Relaxed structures from a DFT study of an O vacancy near the interface of amorphous Al2O3 on amorphous In3GaZn2O8

They can include metastable forms and reference structures, such as a clean host or a free molecule. Learned potentials proposed many of the starting structures, and made any amorphous part.

A reaction's end (Al52Ga10H2In30O157Zn20, charge +2), relaxed in r2SCAN:
271
Lattice="11 0 0 0 11 0 0 0 26.1985" pbc="T T T"
O 0.376 10.109 0.228
O 7.58 9.436 0.263
In 8.337 3.466 0.353
In 2.593 3.827 0.598
O 5.634 7.134 0.606
Zn 6.881 0.154 0.815
Zn 3.551 0.391 0.756
Ga 5.794 5.258 0.999
O 6.03 3.178 1.144
O 9.253 5.145 1.094
In 3.575 7.514 1.149
In 9.433 9.132 1.136
O 1.401 7.759 1.212
O 3.931 5.244 1.438
In 0.124 6.071 1.409
Zn 0.117 2.541 1.551
O 9.264 2.26 1.769
O 3.309 9.747 1.758
O 3.338 2.092 1.886
Zn 1.38 9.734 1.972
O 1.075 4.098 2.246
O 5.875 0.062 2.502
O 0.898 0.878 2.501
O 9.5 7.474 2.459
O 8.86 10.507 2.65
In 5.406 2.074 2.748
Zn 8.449 5.757 2.736
O 6.507 5.595 2.786
O 4.162 7.432 3.19
Ga 10.388 0.19 3.401
Ga 2.368 1.639 3.432
Zn 4.364 5.001 3.368
Zn 9.016 2.785 3.582
O 0.249 9.505 3.648
In 4.316 9.597 3.618
O 0.681 6.604 3.724
O 7.294 1.983 3.914
O 4.722 3.291 4.247
O 9.588 4.565 4.157
Ga 10.249 7.78 4.155
In 7.296 10.79 4.233
In 0.794 4.552 4.313
Zn 2.519 7.144 4.263
O 3.394 0.399 4.36
O 6.124 9.076 4.492
O 2.954 5.31 4.641
In 6.31 7.007 4.556
O 10.107 1.467 4.652
O 1.755 2.694 4.805
O 8.524 7.235 5.047
O 2.967 8.754 5.273
Zn 1.224 9.53 5.366
In 6.407 2.939 5.533
O 6.809 5.104 5.569
O 8.566 10.312 5.907
O 6.047 0.758 5.971
In 8.832 5.128 6.02
O 10.842 8.155 5.963
Zn 4.069 0.676 6.168
In 3.015 4.146 6.306
O 5.119 6.927 6.35
Zn 1.319 1.605 6.382
O 0.974 4.879 6.48
In 9.389 1.141 6.574
O 8.251 3.063 6.746
O 0.922 10.729 6.824
H 5.27 3.453 6.862
In 8.89 8.438 6.912
Zn 0.535 6.625 7.033
O 3.091 2.176 7.126
Zn 5.723 5.355 7.246
In 3.915 8.31 7.172
O 10.893 2.25 7.447
O 9.487 6.331 7.605
O 4.285 10.336 7.647
H 5.541 2.37 7.761
In 6.467 10.764 7.81
O 1.855 7.882 7.918
O 3.963 4.789 8.232
O 7.226 8.818 8.182
Ga 0.916 9.542 8.213
O 8.34 0.729 8.383
O 5.793 1.868 8.576
In 7.711 2.844 8.829
O 10.165 9.164 8.796
O 6.772 4.866 8.862
In 3.509 2.825 9.062
In 0.088 3.141 9.223
Zn 8.557 5.698 9.207
O 4.389 8.129 9.397
O 9.259 3.929 9.78
Zn 2.374 7.392 9.782
O 1.759 9.867 9.811
In 3.884 10.177 9.842
O 1.829 3.779 9.996
O 6.005 10.539 10.105
In 9.195 0.043 10.153
In 5.005 5.173 10.153
In 6.589 8.39 10.158
O 3.3 1.166 10.288
Ga 10.237 8.041 10.342
O 10.726 1.396 10.402
O 8.551 7.235 10.403
O 0.619 6.886 10.578
Zn 1.396 0.544 10.743
O 7.862 1.662 10.842
O 4.807 3.188 10.776
Zn 5.943 1.46 10.856
O 3.287 6.196 11.065
O 6.08 6.547 11.234
O 9.859 9.528 11.49
In 1.553 5.119 11.734
In 9.156 2.887 11.912
Ga 3.484 2.277 12.007
O 3.674 9.582 12.012
Zn 7.942 6.341 12.106
O 10.896 3.9 12.292
In 4.474 7.537 12.252
O 2.067 1.096 12.475
O 7.897 4.486 12.513
O 6.263 8.778 12.461
O 5.045 1.346 12.746
O 2.948 3.842 12.801
Zn 5.31 10.407 12.887
O 9.946 1.378 13.306
Ga 9.887 8.972 13.272
O 8.63 7.596 13.43
O 0.582 8.335 13.636
In 2.363 9.492 13.634
Ga 0.753 1.375 13.684
O 0.98 5.602 13.891
Al 10.969 4.195 14.033
O 3.401 7.556 13.955
O 5.635 3.932 14.193
Al 7.496 4.225 14.214
Ga 5.832 2.106 14.264
O 7.65 2.403 14.396
Zn 3.775 4.497 14.352
In 7.099 8.552 14.512
O 6.241 10.482 14.635
O 0.894 2.87 14.724
O 1.145 10.872 14.652
O 9.421 4.527 14.817
Al 0.736 7.03 14.833
O 9.345 9.906 14.789
In 9.081 1.067 15.231
O 7.256 5.693 15.286
O 10.184 7.215 15.744
O 3.027 9.389 15.679
Al 3.609 7.638 15.814
O 5.182 1.58 15.938
O 4.021 5.769 15.861
Al 8.961 5.92 15.854
O 5.608 7.688 15.871
O 1.88 6.867 16.135
Al 6.069 0.059 16.289
O 2.964 3.53 16.264
Al 5.753 5.849 16.338
Al 9.75 8.912 16.262
Al 1.774 10.488 16.308
Al 1.184 2.635 16.499
O 8.055 8.466 16.57
O 10.34 2.058 16.672
Al 2.322 5.196 16.676
O 7.753 0.396 16.768
O 2.016 1.129 16.873
Al 4.483 2.886 16.975
O 0.599 4.303 17.044
O 0.235 9.669 16.958
O 5.712 4.176 17.181
O 8.855 5.109 17.419
O 5.455 9.824 17.371
Al 9.751 3.548 17.453
Al 6.527 8.268 17.454
O 8.004 2.854 17.844
O 3.817 7.741 17.82
O 6.604 6.407 17.918
Al 7.245 4.445 18.078
O 2.554 10.23 18.196
Al 4.06 9.384 18.348
Al 7.873 1.197 18.352
O 2.515 5.305 18.423
O 4.16 2.031 18.458
Al 2.495 1.113 18.715
Al 0.792 9.589 18.694
O 1.382 2.565 18.8
Al 2.7 6.955 18.944
Al 1.096 4.367 19.096
O 6.426 0.575 19.17
O 10.143 3.478 19.234
O 1.305 7.971 19.166
O 6.812 8.548 19.215
O 10.133 9.073 19.322
O 9.298 0.859 19.36
O 0.006 5.723 19.497
O 0.769 0.198 19.561
Al 10.853 1.838 19.558
Al 7.194 6.815 19.661
O 7.482 4.742 19.837
Al 10.644 7.421 19.942
Al 5.031 1.527 19.957
Al 9.401 5.03 20.036
O 8.897 6.802 20.049
O 4.51 9.351 20.135
Al 6.359 9.976 20.299
Al 9.452 10.343 20.288
O 3.326 0.853 20.396
O 3.432 6.776 20.531
O 5.919 6.392 20.845
O 5.89 2.829 20.934
O 1.856 4.294 20.872
O 7.944 10.21 21.093
O 0.422 1.9 21.284
Al 6.104 4.642 21.287
Al 4.814 7.758 21.292
O 5.535 0.354 21.407
Al 0.931 0.183 21.471
Al 3.764 10.454 21.502
Al 2.948 5.487 21.622
O 2.047 9.809 21.557
O 9.761 4.662 21.735
O 0.141 7.415 21.652
O 10.387 10.405 21.76
O 6.164 8.765 21.952
Al 1.394 3.082 22.073
O 4.364 4.564 22.191
Al 6.44 1.686 22.255
Al 1.697 8.143 22.41
Al 0.151 5.753 22.567
O 3.631 8.284 22.586
O 8.131 2.147 22.693
Al 7.565 9.497 22.663
O 7.157 4.777 22.796
O 1.932 6.31 22.791
Al 8.715 3.876 22.922
O 2.783 2.386 22.974
O 0.698 4.057 23.299
O 3.948 10.886 23.327
O 0.988 0.406 23.442
Al 4.142 3.389 23.505
O 9.003 8.861 23.492
Al 10.474 9.983 23.456
O 7.034 10.983 23.632
O 5.579 2.346 23.683
Al 2.62 0.86 23.881
O 0.756 8.785 23.899
O 10.134 5.943 23.994
O 5.039 6.419 24.063
Al 8.365 1.217 24.236
Al 6.578 5.717 24.209
Al 4.142 7.868 24.213
Al 5.377 10.755 24.371
Al 9.328 7.374 24.485
O 9.803 0.272 24.592
O 9.285 3.495 24.573
O 7.609 7.055 24.822
O 5.399 9.051 24.816
Al 10.993 4.066 24.895
O 4.03 3.402 25.287
Al 0.478 0.691 25.372
O 2.848 8.048 25.384
O 2.3 0.733 25.564
Al 5.699 2.581 25.591
O 6.605 4.557 25.551
O 7.459 1.729 25.672
Al 1.05 8.429 25.669
O 0.363 2.443 25.796
Al 6.59 8.165 25.791
O 5.178 0.736 25.851
O 10.278 7.803 25.911
O 1.052 5.034 25.955

A reaction's end (Al52Ga10H2In30O157Zn20, charge +2), relaxed in r2SCAN:
271
Lattice="11 0 0 0 11 0 0 0 26.1985" pbc="T T T"
O 0.371 10.153 0.206
In 8.339 3.5 0.336
O 7.562 9.475 0.28
In 2.577 3.855 0.593
O 5.645 7.157 0.654
Zn 6.872 0.211 0.809
Zn 3.556 0.443 0.752
O 9.266 5.183 1.038
Ga 5.797 5.272 1.056
In 3.551 7.531 1.084
In 9.434 9.177 1.109
O 6.019 3.209 1.199
O 1.394 7.816 1.177
O 3.915 5.281 1.418
In 0.117 6.134 1.391
Zn 0.074 2.582 1.54
O 3.327 9.778 1.725
O 9.221 2.27 1.76
O 3.362 2.134 1.921
Zn 1.388 9.762 1.935
O 1.073 4.106 2.239
O 9.508 7.524 2.428
O 5.908 0.145 2.517
O 0.885 0.906 2.48
O 8.909 10.549 2.647
Zn 8.506 5.753 2.723
In 5.371 2.142 2.833
O 6.55 5.65 2.844
O 4.007 7.413 3.153
Ga 10.418 0.209 3.447
Ga 2.338 1.624 3.404
Zn 4.232 5.353 3.377
Zn 9.011 2.761 3.575
O 0.306 9.544 3.644
In 4.352 9.585 3.551
O 0.664 6.646 3.663
O 7.248 1.985 4.03
O 9.5 4.568 4.073
Ga 10.264 7.841 4.137
O 4.824 3.634 4.237
In 7.361 10.747 4.182
O 3.496 0.454 4.281
In 0.773 4.583 4.286
Zn 2.419 7.235 4.314
O 6.183 9.035 4.311
In 6.533 7.034 4.597
O 10.177 1.527 4.674
O 1.83 2.736 4.785
O 2.802 5.38 4.795
O 8.629 7.35 5.04
O 3.031 8.844 5.284
In 6.651 3.345 5.447
Zn 1.238 9.57 5.382
O 7.104 5.3 5.788
O 8.706 10.345 5.801
In 3.488 3.844 5.947
O 5.971 0.351 5.993
O 10.903 8.217 5.956
In 9.196 5.075 6.143
Zn 3.847 0.307 6.182
H 5.949 1.308 6.168
O 5.128 6.901 6.234
O 0.306 4.947 6.308
Zn 1.308 1.719 6.417
In 9.442 1.151 6.613
H 5.477 2.831 6.664
O 8.353 3.058 6.77
In 8.928 8.486 6.915
O 1.084 10.759 6.87
O 3.178 2.019 6.956
Zn 0.502 6.663 7.073
In 3.917 8.209 7.185
Zn 5.874 5.567 7.35
O 10.939 2.246 7.564
O 9.467 6.485 7.726
O 4.255 10.225 7.734
O 1.85 7.828 7.898
O 4.117 4.581 7.975
In 6.438 10.717 8.032
O 7.202 8.751 8.105
Ga 0.933 9.518 8.207
O 8.373 0.657 8.377
O 5.88 1.699 8.794
In 3.939 2.568 8.794
In 7.677 2.798 8.824
O 10.18 9.182 8.801
O 6.766 4.859 8.906
Zn 8.598 5.63 9.246
O 4.436 7.982 9.314
In 0.177 3.031 9.418
O 9.282 3.85 9.768
Zn 2.263 7.513 9.848
O 1.795 9.645 9.851
In 3.927 10.081 9.913
O 3.246 1.079 10.08
In 4.83 5.2 10.053
In 6.57 8.218 10.085
In 9.166 0.022 10.208
O 1.968 3.617 10.209
O 6.059 10.306 10.206
Ga 10.159 8.025 10.326
O 10.789 1.234 10.406
O 8.495 7.193 10.431
O 0.519 6.848 10.572
Zn 1.451 0.377 10.713
O 4.69 3.235 10.72
Zn 5.923 1.494 10.884
O 7.88 1.621 10.875
O 3.193 6.264 11.026
O 6.008 6.451 11.214
O 9.821 9.48 11.507
Ga 3.086 2.615 11.603
In 1.454 5.24 11.791
In 9.071 2.877 11.995
O 3.685 9.502 12.011
Zn 7.874 6.345 12.154
O 2.043 1.245 12.339
O 10.844 3.886 12.287
In 4.474 7.446 12.311
O 7.856 4.495 12.562
O 6.237 8.625 12.574
O 5.156 1.247 12.663
O 2.888 4.009 12.797
Zn 5.418 10.357 12.832
O 9.957 1.361 13.31
Ga 9.878 8.945 13.294
O 8.647 7.551 13.48
Ga 0.779 1.401 13.62
In 2.402 9.445 13.649
O 0.583 8.348 13.678
O 0.855 5.639 13.892
Al 10.917 4.187 14.038
O 3.366 7.503 13.987
Ga 5.813 2.043 14.174
O 5.613 3.883 14.229
Al 7.451 4.201 14.258
O 7.647 2.38 14.362
Zn 3.771 4.452 14.372
In 7.088 8.502 14.553
O 6.283 10.442 14.648
O 1.251 10.918 14.589
O 0.886 2.88 14.701
O 9.366 9.903 14.805
O 9.389 4.497 14.867
Al 0.707 7.042 14.878
In 9.075 1.058 15.225
O 7.23 5.686 15.315
O 3.02 9.365 15.701
O 10.168 7.219 15.795
Al 3.598 7.615 15.845
O 5.194 1.562 15.901
O 4.012 5.753 15.893
Al 8.942 5.92 15.874
O 5.586 7.674 15.912
O 1.869 6.844 16.157
Al 6.083 0.052 16.276
O 2.965 3.513 16.252
Al 9.736 8.921 16.286
Al 1.779 10.503 16.283
Al 5.735 5.842 16.377
Al 1.171 2.634 16.468
O 8.043 8.465 16.596
O 10.335 2.063 16.664
Al 2.33 5.178 16.69
O 7.761 0.396 16.78
O 1.995 1.136 16.875
Al 4.5 2.862 16.942
O 0.241 9.69 16.941
O 0.604 4.295 17.047
O 5.708 4.166 17.204
Al 9.747 3.552 17.447
O 8.851 5.119 17.447
O 5.455 9.835 17.381
Al 6.511 8.272 17.473
O 8.004 2.86 17.85
O 3.806 7.748 17.837
O 6.593 6.404 17.946
Al 7.24 4.445 18.098
O 2.55 10.248 18.201
Al 4.052 9.398 18.346
Al 7.873 1.203 18.355
O 4.163 2.017 18.435
O 2.513 5.303 18.436
Al 2.494 1.126 18.709
Al 0.791 9.608 18.681
O 1.387 2.57 18.828
Al 2.682 6.959 18.945
Al 1.089 4.369 19.099
O 6.429 0.59 19.185
O 10.144 3.489 19.234
O 1.295 7.988 19.163
O 6.801 8.555 19.232
O 10.124 9.089 19.306
O 9.295 0.874 19.369
O 0.007 5.736 19.498
O 0.759 0.205 19.57
Al 10.852 1.849 19.564
Al 7.19 6.824 19.672
Al 5.023 1.541 19.949
O 7.478 4.747 19.859
Al 10.638 7.436 19.933
Al 9.4 5.043 20.028
O 8.894 6.814 20.047
O 4.505 9.372 20.137
Al 6.355 9.996 20.3
Al 9.45 10.355 20.287
O 3.322 0.873 20.399
O 3.423 6.793 20.53
O 5.863 2.852 20.936
O 1.847 4.314 20.883
O 5.911 6.409 20.855
O 7.942 10.22 21.096
O 0.413 1.914 21.297
Al 6.091 4.662 21.296
Al 4.806 7.783 21.275
O 5.527 0.372 21.417
Al 0.925 0.198 21.468
Al 3.762 10.477 21.506
Al 2.94 5.508 21.625
O 0.132 7.433 21.646
O 2.046 9.834 21.568
O 9.75 4.686 21.737
O 10.384 10.419 21.762
O 6.153 8.782 21.964
Al 1.386 3.1 22.079
O 4.355 4.594 22.208
Al 6.415 1.716 22.256
Al 1.689 8.164 22.402
Al 0.148 5.773 22.556
O 3.63 8.302 22.575
O 8.11 2.166 22.688
Al 7.555 9.516 22.665
O 7.14 4.799 22.811
O 1.925 6.338 22.792
Al 8.697 3.892 22.91
O 2.777 2.407 22.981
O 0.695 4.084 23.301
O 3.94 10.903 23.343
O 0.979 0.43 23.462
Al 4.13 3.414 23.515
O 8.99 8.879 23.497
Al 10.459 10.009 23.458
O 7.025 0 23.643
O 5.569 2.375 23.693
Al 2.615 0.885 23.89
O 0.743 8.811 23.882
O 10.15 5.962 24.007
O 5.027 6.438 24.111
Al 8.342 1.24 24.232
Al 6.565 5.73 24.233
Al 4.145 7.899 24.197
Al 5.371 10.775 24.382
Al 9.319 7.389 24.481
O 9.784 0.304 24.589
O 9.268 3.532 24.56
O 7.603 7.068 24.842
O 5.394 9.071 24.834
Al 10.967 4.143 24.886
O 4.02 3.426 25.3
O 2.836 8.09 25.349
Al 0.463 0.744 25.357
O 2.291 0.806 25.579
Al 5.692 2.625 25.612
O 6.584 4.566 25.578
Al 1.038 8.47 25.641
O 7.445 1.768 25.672
O 0.333 2.496 25.795
Al 6.586 8.184 25.814
O 5.176 0.77 25.857
O 10.273 7.841 25.894
O 1.053 5.082 25.956

A reaction's end (Al52Ga10H2In30O157Zn20, charge +2), relaxed in r2SCAN:
271
Lattice="11 0 0 0 11 0 0 0 26.1985" pbc="T T T"
O 0.392 10.07 0.2
In 8.339 3.458 0.33
O 7.536 9.377 0.288
In 2.577 3.741 0.609
O 5.603 7.041 0.65
Zn 6.879 0.13 0.804
Zn 3.579 0.358 0.772
O 9.263 5.132 1.083
Ga 5.771 5.169 1.091
In 3.526 7.386 1.135
In 9.411 9.089 1.125
O 6.012 3.134 1.179
O 1.376 7.713 1.221
In 0.126 6.029 1.424
Zn 0.053 2.535 1.543
O 3.906 5.121 1.551
O 3.319 9.65 1.679
O 9.203 2.261 1.782
O 3.347 2.054 1.934
Zn 1.386 9.71 1.935
O 1.062 4.059 2.267
O 0.839 0.845 2.42
O 5.844 0.062 2.477
O 9.485 7.458 2.481
O 8.845 10.492 2.598
Zn 8.472 5.718 2.743
In 5.43 2.072 2.82
O 6.54 5.517 2.841
O 4.06 7.277 3.198
Ga 10.363 0.162 3.374
Ga 2.276 1.571 3.397
Zn 4.186 4.912 3.514
In 4.333 9.458 3.502
Zn 8.935 2.761 3.598
O 0.26 9.488 3.613
O 0.645 6.553 3.764
O 7.259 1.943 4.029
O 3.24 0.207 4.217
O 9.547 4.529 4.153
Ga 10.231 7.766 4.165
O 6.172 8.923 4.243
In 7.266 10.706 4.164
In 0.742 4.468 4.332
Zn 2.45 7.105 4.298
O 4.749 3.237 4.385
O 10.091 1.443 4.619
In 6.307 6.882 4.555
O 1.67 2.597 4.784
O 2.842 5.272 4.881
O 8.49 7.137 5.064
O 3.035 8.691 5.294
Zn 1.284 9.537 5.282
H 3.935 2.42 5.549
O 6.719 4.947 5.717
O 5.963 0.509 5.814
In 6.359 2.769 5.766
O 8.583 10.255 5.788
O 10.78 8.265 5.943
Zn 3.997 0.226 5.951
In 8.823 5.096 6.039
H 3.745 2.082 6.25
Zn 1.238 1.633 6.402
O 5.266 7.04 6.421
In 9.265 1.107 6.492
O 0.54 4.975 6.499
O 8.315 3.057 6.718
In 2.596 4.663 6.809
O 1.381 10.69 6.795
In 8.772 8.456 6.89
Zn 0.306 6.774 7.103
In 3.925 8.311 7.232
Zn 5.874 5.519 7.387
O 10.786 1.787 7.63
O 9.348 6.431 7.621
O 2.212 2.832 7.679
O 4.223 10.38 7.662
In 6.356 10.871 7.829
O 5.843 2.21 7.908
O 1.837 7.829 7.909
O 4.144 4.831 8.201
O 7.196 8.928 8.213
Ga 0.964 9.572 8.165
O 8.226 0.735 8.325
In 3.972 2.622 8.73
In 7.728 2.881 8.806
O 10.195 9.25 8.757
O 6.836 4.893 8.979
In 0.388 3.01 9.145
Zn 8.677 5.658 9.294
O 4.433 8.22 9.403
O 9.469 3.89 9.639
O 1.767 9.744 9.836
Zn 2.303 7.583 9.862
In 3.889 10.242 9.913
In 9.227 0.102 10.027
O 3.164 1.199 10.031
O 5.96 10.726 10.054
In 4.958 5.17 10.225
In 6.592 8.44 10.171
O 1.951 3.721 10.314
Ga 10.198 8.124 10.329
O 8.54 7.273 10.395
O 10.744 1.412 10.46
O 4.805 3.134 10.649
O 0.557 6.947 10.584
Zn 1.371 0.446 10.727
O 7.891 1.76 10.751
O 3.257 6.324 11.023
Zn 6.014 1.517 11.069
O 6.066 6.547 11.264
O 9.843 9.602 11.467
Ga 3.075 2.646 11.558
In 9.272 2.921 11.799
In 1.505 5.286 11.788
O 3.665 9.619 12.03
Zn 7.944 6.347 12.098
O 2.048 1.272 12.337
O 10.905 3.992 12.325
In 4.489 7.576 12.254
O 6.274 8.845 12.374
O 7.958 4.489 12.495
O 3.018 4.061 12.744
O 5.131 1.339 12.769
Zn 5.331 10.451 12.923
O 9.973 1.438 13.299
Ga 9.886 9.027 13.252
O 8.632 7.64 13.399
Ga 0.791 1.438 13.628
O 0.575 8.376 13.661
In 2.386 9.482 13.66
O 0.951 5.663 13.932
O 3.431 7.571 13.966
Al 10.967 4.233 14.059
Ga 5.825 2.158 14.245
O 5.678 3.991 14.198
Al 7.548 4.241 14.207
Zn 3.818 4.529 14.345
O 7.652 2.432 14.435
In 7.109 8.526 14.517
O 1.237 10.949 14.603
O 0.931 2.913 14.705
O 6.242 10.408 14.668
O 9.367 9.944 14.785
O 9.43 4.546 14.857
Al 0.721 7.079 14.88
In 9.091 1.105 15.212
O 7.282 5.732 15.284
O 3.022 9.392 15.701
O 10.173 7.251 15.776
Al 3.623 7.646 15.836
O 5.204 1.586 15.928
O 4.032 5.782 15.88
Al 8.97 5.938 15.893
O 5.613 7.692 15.882
O 1.891 6.883 16.156
Al 6.088 0.063 16.286
O 2.984 3.538 16.264
Al 5.771 5.85 16.336
Al 9.74 8.958 16.268
Al 1.785 10.525 16.294
Al 1.2 2.653 16.472
O 8.053 8.495 16.578
O 10.36 2.076 16.654
Al 2.345 5.204 16.68
O 7.772 0.403 16.768
O 2.024 1.154 16.881
O 0.245 9.709 16.942
Al 4.503 2.885 16.966
O 0.619 4.306 17.057
O 5.731 4.179 17.178
O 8.868 5.113 17.448
O 5.461 9.841 17.386
Al 9.763 3.546 17.461
Al 6.527 8.281 17.462
O 3.828 7.756 17.833
O 8.019 2.855 17.857
O 6.616 6.413 17.922
Al 7.254 4.442 18.088
O 2.56 10.252 18.204
Al 7.888 1.195 18.353
O 2.527 5.31 18.43
Al 4.064 9.402 18.356
O 4.179 2.037 18.454
Al 2.511 1.13 18.718
Al 0.798 9.603 18.684
O 1.394 2.563 18.837
Al 2.702 6.963 18.942
Al 1.106 4.366 19.096
O 6.444 0.578 19.185
O 10.154 3.476 19.243
O 1.307 7.982 19.157
O 6.812 8.55 19.226
O 10.135 9.076 19.309
O 9.306 0.86 19.375
O 0.015 5.724 19.502
O 0.767 0.19 19.586
Al 10.865 1.837 19.58
Al 7.198 6.816 19.664
O 7.484 4.745 19.848
Al 10.651 7.425 19.937
Al 5.046 1.534 19.953
Al 9.408 5.031 20.039
O 8.903 6.804 20.053
O 4.513 9.36 20.147
Al 6.368 9.981 20.307
Al 9.464 10.339 20.295
O 3.343 0.865 20.397
O 3.43 6.781 20.53
O 5.894 2.838 20.934
O 1.86 4.29 20.878
O 5.921 6.396 20.852
O 7.956 10.192 21.105
O 0.422 1.888 21.312
Al 6.106 4.648 21.294
Al 4.81 7.763 21.29
O 5.546 0.361 21.42
Al 0.932 0.17 21.492
Al 3.775 10.475 21.503
Al 2.952 5.484 21.617
O 0.151 7.41 21.647
O 2.067 9.81 21.575
O 9.755 4.656 21.743
O 10.393 10.383 21.777
O 6.155 8.762 21.967
Al 1.407 3.074 22.078
O 4.364 4.562 22.194
Al 6.426 1.706 22.259
Al 1.706 8.131 22.411
Al 0.158 5.745 22.563
O 3.632 8.245 22.602
O 8.124 2.115 22.713
Al 7.57 9.468 22.666
O 7.154 4.756 22.811
O 1.934 6.297 22.792
Al 8.713 3.849 22.922
O 2.793 2.377 22.986
O 0.705 4.048 23.301
O 3.954 10.869 23.338
O 0.999 0.391 23.473
Al 4.141 3.396 23.519
O 8.999 8.82 23.499
Al 10.47 9.946 23.469
O 5.582 2.357 23.691
O 7.031 10.923 23.667
Al 2.635 0.855 23.904
O 0.76 8.761 23.899
O 10.166 5.936 24.009
O 5.027 6.355 24.112
Al 8.341 1.154 24.241
Al 6.571 5.662 24.245
Al 4.121 7.801 24.223
Al 5.371 10.687 24.386
Al 9.31 7.338 24.496
O 9.797 0.239 24.599
O 9.286 3.516 24.575
Al 10.994 4.075 24.891
O 7.596 7.006 24.854
O 5.36 8.988 24.855
O 4.028 3.383 25.305
Al 0.485 0.672 25.37
O 2.815 7.947 25.383
O 2.314 0.755 25.593
Al 5.698 2.557 25.602
O 6.592 4.5 25.587
O 7.459 1.704 25.676
Al 1.034 8.386 25.663
O 5.181 0.706 25.842
O 0.344 2.43 25.799
Al 6.55 8.093 25.829
O 10.262 7.777 25.915
O 1.071 5.001 25.975
